Relaxed surfaces of Al3Hf (Pm-3m)

Miller indices refer to the conventional cell with roughly a = 4.1 Å. A slab's termination, or an adsorbate's site, needn't be the most stable one. Unless it was free, the lattice is the bulk crystal's, which may come from another functional.

A (111) slab (12 Al and 4 Hf atoms), relaxed in RPBE:
16
Lattice="5.8244 0 0 2.9122 5.0441 0 0 0 22.1334" pbc="T T F"
Al 2.912 0.004 7.305
Al 1.459 2.52 7.305
Al 4.365 2.52 7.305
Hf 0 0 7.609
Al 1.481 0.855 9.847
Al 4.343 0.855 9.847
Al 2.912 3.334 9.847
Hf 5.824 3.363 9.927
Hf 2.912 1.681 12.206
Al 5.824 1.71 12.286
Al 4.393 4.189 12.286
Al 7.256 4.189 12.286
Hf 0 0 14.524
Al 4.371 2.524 14.829
Al 7.277 2.524 14.829
Al 5.824 5.04 14.829

A (111) slab with O added as an adsorbate (36 Al, 12 Hf and 1 O atoms), relaxed in RPBE with the first 24 atoms held:
49
Lattice="8.7366 5.0441 0 0 10.0882 0 0 0 22.1334" pbc="T T F"
Al 1.459 2.52 6.055
Al 4.365 2.52 6.055
Al 0 5.048 6.055
Al 5.824 5.048 6.055
Al 1.453 7.564 6.055
Al 4.371 7.564 6.055
Al 7.277 7.564 6.055
Al 2.912 10.092 6.055
Al 7.284 12.608 6.055
Hf 0 0 6.359
Hf 2.912 5.044 6.359
Hf 5.824 10.088 6.359
Al 1.481 0.855 8.597
Al 2.912 3.334 8.597
Al 1.431 5.899 8.597
Al 4.393 5.899 8.597
Al 7.256 5.899 8.597
Al 0 8.378 8.597
Al 5.824 8.378 8.597
Al 4.343 10.943 8.597
Al 7.306 10.943 8.597
Hf 0 3.363 8.677
Hf 5.824 3.363 8.677
Hf 2.912 8.407 8.677
Hf 5.812 6.733 10.948
Al 1.436 4.18 11.041
Al 4.387 4.192 11.014
Hf 0.004 6.718 10.958
Al 2.908 6.757 11.032
Al 1.476 9.236 11.031
Al 4.338 9.235 11.032
Al 7.299 9.237 11.014
Hf 2.921 11.77 10.958
Al 5.834 11.799 11.041
Al 7.254 4.19 11.076
Al 8.735 6.755 11.076
Hf 2.933 5.046 13.26
Hf 5.833 10.07 13.26
Hf 8.731 5.047 13.362
Al 1.509 2.541 13.531
Al 4.328 7.589 13.52
Al 7.291 12.555 13.531
Al 0.019 5.026 13.593
Al 5.766 5.007 13.595
Al 1.473 7.557 13.574
Al 7.283 7.635 13.594
Al 2.928 10.078 13.574
Al 4.394 12.603 13.593
O 7.162 5.953 14.423

A (111) slab with O added as an adsorbate (36 Al, 12 Hf and 1 O atoms), relaxed in RPBE with the first 24 atoms held:
49
Lattice="8.7366 5.0441 0 0 10.0882 0 0 0 22.1334" pbc="T T F"
Al 1.459 2.52 6.055
Al 4.365 2.52 6.055
Al 0 5.048 6.055
Al 5.824 5.048 6.055
Al 1.453 7.564 6.055
Al 4.371 7.564 6.055
Al 7.277 7.564 6.055
Al 2.912 10.092 6.055
Al 7.284 12.608 6.055
Hf 0 0 6.359
Hf 2.912 5.044 6.359
Hf 5.824 10.088 6.359
Al 1.481 0.855 8.597
Al 2.912 3.334 8.597
Al 1.431 5.899 8.597
Al 4.393 5.899 8.597
Al 7.256 5.899 8.597
Al 0 8.378 8.597
Al 5.824 8.378 8.597
Al 4.343 10.943 8.597
Al 7.306 10.943 8.597
Hf 0 3.363 8.677
Hf 5.824 3.363 8.677
Hf 2.912 8.407 8.677
Al 0 1.679 10.968
Hf 2.88 1.682 10.993
Al 1.419 4.198 11.044
Al 4.388 4.196 11.046
Hf 0 6.739 10.963
Hf 5.857 6.726 10.993
Al 2.918 6.759 11.029
Al 1.484 9.225 11.023
Al 4.348 9.24 11.046
Al 7.317 9.242 11.044
Al 5.818 11.803 11.029
Al 7.253 14.269 11.023
Hf 0 0.065 13.293
Hf 2.898 5.079 13.278
Hf 5.839 10.124 13.278
Al 5.784 5.028 13.525
Al 2.953 10.072 13.525
Al 4.387 2.544 13.613
Al 1.546 2.631 13.61
Al 0 5.157 13.585
Al 1.446 7.611 13.566
Al 4.35 7.588 13.613
Al 7.191 7.675 13.61
Al 7.291 12.655 13.566
O 0 1.9 14.35
